Relaxed structures from a DFT study of atomic Cl adsorbed on β-Si3N4(0001) with 6.0 OH and 6.0 NH per nm²

They can include metastable forms and reference structures, such as a clean host or a free molecule. Learned potentials proposed many of the starting structures, and made any amorphous part.

A slab (ClH36N60O9Si45, net moment 1 μB), relaxed in r2SCAN+rVV10 with the first 60 atoms held:
151
Lattice="13.1581 0 0 -6.5791 11.3953 0 0 0 25" pbc="T T F"
H 10.907 0.976 5
H 6.859 1.361 5
H 1.971 1.461 5
H 4.328 4.775 5
H 0.28 5.159 5
H 8.55 5.26 5
H -2.251 8.573 5
H 6.859 8.957 5
H 1.971 9.058 5
H 4.546 1.866 5.36
H -0.657 2.727 5.36
H 9.268 3.005 5.359
H -2.033 5.664 5.36
H 5.922 6.525 5.36
H 2.689 6.803 5.359
H 4.546 9.463 5.36
H -0.657 10.323 5.36
H -3.89 10.602 5.359
N 8.772 0 6.197
Si 10.487 0.212 6.197
Si 7.731 1.379 6.197
Si 1.52 2.207 6.197
N -0.203 2.392 6.197
N 4.609 2.426 6.197
N 8.752 2.779 6.197
N 2.193 3.798 6.197
Si 3.908 4.011 6.197
Si 1.152 5.177 6.197
Si 8.099 6.006 6.197
N -1.97 6.225 6.197
N 6.376 6.191 6.197
N 2.173 6.577 6.197
N -4.386 7.597 6.197
Si -2.672 7.809 6.197
Si 7.731 8.975 6.197
Si 1.52 9.804 6.197
N -0.203 9.989 6.197
N 4.609 10.023 6.197
N -4.406 10.375 6.197
N 4.386 0 7.649
N 10.985 1.02 7.649
N 1.97 1.372 7.649
N 6.782 1.406 7.649
Si 5.059 1.591 7.649
Si -1.152 2.42 7.649
Si 9.251 3.586 7.649
N -2.193 3.799 7.649
N 4.406 4.818 7.649
N 0.203 5.205 7.649
N 8.549 5.171 7.649
Si -1.52 5.389 7.649
Si 5.427 6.218 7.649
Si 2.672 7.384 7.649
N 4.386 7.597 7.649
N -2.173 8.617 7.649
N 1.97 8.969 7.649
N 6.782 9.003 7.649
Si 5.059 9.188 7.649
Si -1.152 10.017 7.649
Si -3.908 11.183 7.649
N 8.77 0.001 9.106
Si 10.49 0.2 9.096
Si 7.739 1.393 9.1
Si 1.506 2.206 9.099
N -0.22 2.39 9.098
N 4.616 2.413 9.098
N 8.761 2.798 9.102
N 2.195 3.797 9.11
Si 3.915 4.001 9.108
Si 1.16 5.184 9.098
Si 8.088 6.008 9.098
N -1.961 6.211 9.101
N 6.363 6.188 9.098
N 2.177 6.59 9.1
N -4.387 7.598 9.101
Si -2.666 7.8 9.097
Si 7.736 8.985 9.106
Si 1.509 9.805 9.107
N -0.218 9.989 9.098
N 4.617 10.01 9.098
N -4.399 10.388 9.098
N 10.966 1.01 10.54
N 1.951 1.374 10.542
N 6.796 1.424 10.542
N 0.22 5.177 10.55
N 8.563 5.197 10.544
N -2.188 8.617 10.535
N 4.386 0.003 10.648
Si 5.076 1.587 10.566
Si -1.169 2.402 10.562
Si 9.252 3.611 10.571
N 4.404 4.8 10.562
Si -1.502 5.383 10.567
Si 5.417 6.209 10.567
Si 2.671 7.402 10.567
N 4.386 7.595 10.613
N 1.962 8.985 10.561
N 6.801 9.006 10.561
Si 5.074 9.178 10.566
Si -1.164 10.01 10.564
Si -3.909 11.195 10.567
N -2.188 3.795 10.653
N 6.447 6.224 11.92
N -1.979 6.284 11.924
N 2.174 6.506 11.929
N -0.161 10.024 11.946
N 4.554 10.06 11.924
Si 10.454 0.223 12.016
Si 7.725 1.362 12.018
Si 1.542 2.208 12.013
N -0.16 2.393 11.95
N 4.561 2.439 11.956
N 8.737 2.741 11.951
Si 1.165 5.144 12.007
Si 8.139 6.029 12.026
Si -2.68 7.829 12.016
N -4.396 10.328 11.958
N 8.762 0.009 12.122
N 2.201 3.785 12.13
Si 3.909 4.023 12.054
N -4.37 7.609 12.116
Si 7.726 8.96 12.054
Si 1.536 9.808 12.053
H 4.155 1.817 12.653
H 9.425 2.775 12.7
H -0.521 3.022 12.663
H -3.654 10.283 12.654
H -0.513 10.655 12.664
H -1.827 5.81 12.808
H 5.954 6.404 12.795
H 2.59 6.849 12.795
H 4.669 9.553 12.8
H 1.791 0.456 13.32
O 10.912 1.055 13.341
O 6.761 1.338 13.332
O 2.039 1.393 13.336
H 6.076 2.022 13.314
O 0.137 5.125 13.293
O -2.223 8.665 13.337
H 11.863 1.213 13.385
O 4.497 4.675 13.401
O 8.594 5.23 13.367
H -1.275 8.85 13.37
O 1.806 8.963 13.395
O 6.853 9.15 13.393
H 8.197 4.359 13.47
H 4.304 5.568 13.755
H 6.229 8.501 13.771
H 2.68 8.735 13.767
H 0.551 4.972 14.147
Cl 4.38 7.575 14.297

A slab (H36N60O9Si45), relaxed in r2SCAN+rVV10 with the first 60 atoms held:
150
Lattice="13.1581 0 0 -6.5791 11.3953 0 0 0 25" pbc="T T F"
H 10.907 0.976 5
H 6.859 1.361 5
H 1.971 1.461 5
H 4.328 4.775 5
H 0.28 5.159 5
H 8.55 5.26 5
H -2.251 8.573 5
H 6.859 8.957 5
H 1.971 9.058 5
H 4.546 1.866 5.36
H -0.657 2.727 5.36
H 9.268 3.005 5.359
H -2.033 5.664 5.36
H 5.922 6.525 5.36
H 2.689 6.803 5.359
H 4.546 9.463 5.36
H -0.657 10.323 5.36
H -3.89 10.602 5.359
N 8.772 0 6.197
Si 10.487 0.212 6.197
Si 7.731 1.379 6.197
Si 1.52 2.207 6.197
N -0.203 2.392 6.197
N 4.609 2.426 6.197
N 8.752 2.779 6.197
N 2.193 3.798 6.197
Si 3.908 4.011 6.197
Si 1.152 5.177 6.197
Si 8.099 6.006 6.197
N -1.97 6.225 6.197
N 6.376 6.191 6.197
N 2.173 6.577 6.197
N -4.386 7.597 6.197
Si -2.672 7.809 6.197
Si 7.731 8.975 6.197
Si 1.52 9.804 6.197
N -0.203 9.989 6.197
N 4.609 10.023 6.197
N -4.406 10.375 6.197
N 4.386 0 7.649
N 10.985 1.02 7.649
N 1.97 1.372 7.649
N 6.782 1.406 7.649
Si 5.059 1.591 7.649
Si -1.152 2.42 7.649
Si 9.251 3.586 7.649
N -2.193 3.799 7.649
N 4.406 4.818 7.649
N 0.203 5.205 7.649
N 8.549 5.171 7.649
Si -1.52 5.389 7.649
Si 5.427 6.218 7.649
Si 2.672 7.384 7.649
N 4.386 7.597 7.649
N -2.173 8.617 7.649
N 1.97 8.969 7.649
N 6.782 9.003 7.649
Si 5.059 9.188 7.649
Si -1.152 10.017 7.649
Si -3.908 11.183 7.649
N 8.777 0.002 9.117
Si 10.495 0.199 9.098
Si 7.739 1.386 9.1
Si 1.509 2.211 9.1
N -0.219 2.396 9.1
N 4.616 2.415 9.101
N 8.764 2.79 9.1
N 2.189 3.802 9.117
Si 3.91 4.001 9.095
Si 1.159 5.192 9.098
Si 8.082 6.005 9.098
N -1.966 6.209 9.1
N 6.357 6.188 9.099
N 2.181 6.594 9.099
N 8.771 7.592 9.117
Si -2.669 7.798 9.1
Si 7.738 8.982 9.095
Si 1.51 9.807 9.095
N -0.217 9.988 9.101
N 4.62 10.009 9.099
N -4.4 10.387 9.101
N 11 0.996 10.55
N 4.38 4.822 10.537
N 0.217 5.23 10.55
N 8.521 5.17 10.55
N 1.986 8.989 10.537
N 6.792 8.979 10.537
N 4.386 0 10.634
N 1.966 1.392 10.555
N 6.801 1.4 10.555
Si 5.077 1.585 10.564
Si -1.159 2.407 10.564
Si 9.242 3.599 10.564
Si -1.505 5.391 10.564
Si 5.409 6.204 10.558
Si 2.669 7.407 10.558
N -2.189 8.604 10.555
Si 5.08 9.179 10.558
Si -1.166 10.005 10.564
Si -3.911 11.201 10.564
N -2.193 3.799 10.671
N 4.386 7.597 10.664
N 4.606 2.488 11.93
N -0.149 9.96 11.93
N -4.459 10.343 11.931
Si 10.481 0.216 12.012
Si 7.726 1.337 12.011
Si 1.558 2.224 12.011
N -0.152 2.42 11.966
N 8.75 2.72 11.966
Si 3.901 4.026 12.006
Si 1.151 5.17 12.013
Si 8.105 6.009 12.012
N 6.402 6.202 11.97
N -2.02 6.256 11.966
N 2.17 6.549 11.97
Si -2.705 7.834 12.011
Si 7.721 8.963 12.006
Si 1.536 9.802 12.006
N 4.586 10.04 11.97
N 2.197 3.815 12.152
N 8.756 7.592 12.152
N 2.205 11.384 12.152
H 9.526 2.627 12.622
H -0.459 3.139 12.622
H -2.488 5.631 12.623
H 2.941 6.46 12.631
H 6.094 6.915 12.631
H 4.123 9.417 12.631
H 4.852 2.036 12.803
H -0.664 9.971 12.803
H -4.192 10.784 12.803
H 11.86 1.395 13.226
H 8.436 4.226 13.227
H -0.559 5.775 13.227
O 10.942 1.088 13.318
O 2.018 1.356 13.334
O 6.744 1.372 13.334
O 4.35 4.869 13.334
O 0.166 5.134 13.318
H 5.273 5.162 13.268
O 8.629 5.175 13.318
H 1.833 8.047 13.269
O -2.184 8.668 13.334
O 6.767 8.93 13.334
O 2.041 8.993 13.334
H 6.052 9.583 13.269
H 7.065 0.821 14.052
H 2.333 1.909 14.053
H -2.822 8.667 14.052
